Relaxed structures from a DFT study of CH2C adsorbed on Si-terminated HfSi(210) (axes b < c < a)

They can include metastable forms and reference structures, such as a clean host or a free molecule. Learned potentials proposed many of the starting structures, and made any amorphous part.

A slab (C2H2Hf24Si24), relaxed in rev-vdW-DF2 with the first 20 atoms held:
52
Lattice="11.48 0 0 -4.7718 9.3161 0 0 0 22.5" pbc="T T F"
Si 0.788 1.233 6
Si 4.815 4.577 6
Si -1.598 5.891 6
Si 2.429 9.235 6
Hf 9.566 1.217 6.156
Hf 3.223 2.393 6.156
Hf 7.18 5.875 6.156
Hf 0.837 7.051 6.156
Hf 6.514 2.595 6.669
Hf 0.172 3.771 6.669
Hf 4.129 7.253 6.669
Hf -2.214 8.428 6.669
Si 4.923 0.411 6.825
Si 8.95 3.754 6.825
Si 2.537 5.069 6.825
Si 6.564 8.412 6.825
Si 2.329 3.303 8.543
Si 7.395 4.618 8.543
Si -0.057 7.961 8.543
Si 5.009 9.276 8.543
Hf 4.69 4.626 8.739
Hf 0.738 1.11 8.765
Hf -1.642 5.76 8.752
Hf 2.299 9.278 8.75
Hf 4.031 1.336 9.237
Hf 9.179 2.482 9.248
Hf 1.638 5.996 9.239
Si 6.45 2.538 9.346
Hf 6.779 7.144 9.274
Si 0.075 3.759 9.354
Si 4.06 7.191 9.37
Si -2.314 8.414 9.357
Hf 2.233 3.346 11.178
Hf -0.125 8.014 11.177
Hf 4.958 9.222 11.181
Si 4.929 3.297 11.264
Hf 7.353 4.559 11.251
Si -2.499 6.768 11.291
Si -0.157 2.093 11.354
Si 2.562 7.99 11.365
Hf 1.627 0.141 11.628
Hf 6.746 1.256 11.611
Hf -0.799 4.765 11.625
Hf 4.393 5.916 11.708
Si 4.014 1.203 12.061
Si 9.031 2.564 12.057
Si 1.6 5.856 12.061
Si 6.688 7.37 12.107
C 6.207 5.747 12.959
C 7.01 5.024 13.821
H 7.946 5.412 14.238
H 6.637 4.107 14.295

A slab (C2H2Hf24Si24), relaxed in rev-vdW-DF2 with the first 20 atoms held:
52
Lattice="11.48 0 0 -4.7718 9.3161 0 0 0 22.5" pbc="T T F"
Si 0.788 1.233 6
Si 4.815 4.577 6
Si -1.598 5.891 6
Si 2.429 9.235 6
Hf 9.566 1.217 6.156
Hf 3.223 2.393 6.156
Hf 7.18 5.875 6.156
Hf 0.837 7.051 6.156
Hf 6.514 2.595 6.669
Hf 0.172 3.771 6.669
Hf 4.129 7.253 6.669
Hf -2.214 8.428 6.669
Si 4.923 0.411 6.825
Si 8.95 3.754 6.825
Si 2.537 5.069 6.825
Si 6.564 8.412 6.825
Si 2.329 3.303 8.543
Si 7.395 4.618 8.543
Si -0.057 7.961 8.543
Si 5.009 9.276 8.543
Hf 4.69 4.626 8.738
Hf 2.297 9.277 8.749
Hf 0.74 1.111 8.767
Hf -1.643 5.765 8.757
Hf 4.033 1.335 9.237
Hf 9.191 2.474 9.242
Hf 1.64 6 9.236
Si 6.452 2.531 9.346
Hf 6.787 7.143 9.263
Si 0.078 3.762 9.354
Si 4.067 7.188 9.377
Si -2.311 8.415 9.356
Hf 2.235 3.348 11.179
Si 4.934 3.295 11.235
Hf -0.132 8.007 11.18
Hf 4.962 9.231 11.175
Hf 7.346 4.557 11.258
Si -2.502 6.764 11.31
Si 2.561 7.993 11.35
Si -0.152 2.096 11.359
Hf 1.626 0.139 11.629
Hf 6.748 1.254 11.618
Hf -0.79 4.763 11.628
Hf 4.355 5.903 11.71
Si 4.016 1.2 12.061
Si 9.036 2.565 12.062
Si 1.61 5.853 12.061
Si 6.689 7.364 12.094
C 6.39 5.691 12.93
C 5.452 5.534 13.943
H 5.228 4.538 14.345
H 5.075 6.373 14.547

A slab (C2H2Hf24Si24), relaxed in rev-vdW-DF2 with the first 20 atoms held:
52
Lattice="11.48 0 0 -4.7718 9.3161 0 0 0 22.5" pbc="T T F"
Si 0.788 1.233 6
Si 4.815 4.577 6
Si -1.598 5.891 6
Si 2.429 9.235 6
Hf 9.566 1.217 6.156
Hf 3.223 2.393 6.156
Hf 7.18 5.875 6.156
Hf 0.837 7.051 6.156
Hf 6.514 2.595 6.669
Hf 0.172 3.771 6.669
Hf 4.129 7.253 6.669
Hf -2.214 8.428 6.669
Si 4.923 0.411 6.825
Si 8.95 3.754 6.825
Si 2.537 5.069 6.825
Si 6.564 8.412 6.825
Si 2.329 3.303 8.543
Si 7.395 4.618 8.543
Si -0.057 7.961 8.543
Si 5.009 9.276 8.543
Hf 4.683 4.618 8.744
Hf 0.738 1.108 8.764
Hf -1.65 5.761 8.756
Hf 2.3 9.274 8.76
Hf 4.03 1.34 9.242
Hf 1.647 5.997 9.238
Hf 6.791 7.154 9.23
Hf 9.184 2.498 9.258
Si 4.068 7.183 9.348
Si -2.309 8.425 9.343
Si 6.451 2.524 9.352
Si 0.086 3.771 9.371
Hf 2.263 3.345 11.186
Si -2.535 6.781 11.242
Hf -0.13 8.011 11.182
Hf 5.024 9.15 11.19
Si -0.103 2.071 11.321
Si 4.961 3.322 11.336
Hf 7.429 4.502 11.26
Si 2.587 7.978 11.351
Hf 1.598 0.081 11.636
Hf 6.708 1.22 11.612
Hf 4.375 5.907 11.619
Hf -0.782 4.758 11.711
Si 9.071 2.375 12.04
Si 3.984 1.195 12.065
Si 1.627 5.861 12.056
Si 6.68 7.197 12.056
C 8.82 4.031 12.925
C -1.839 4.518 13.942
H -2.076 5.48 14.415
H -1.156 3.878 14.516
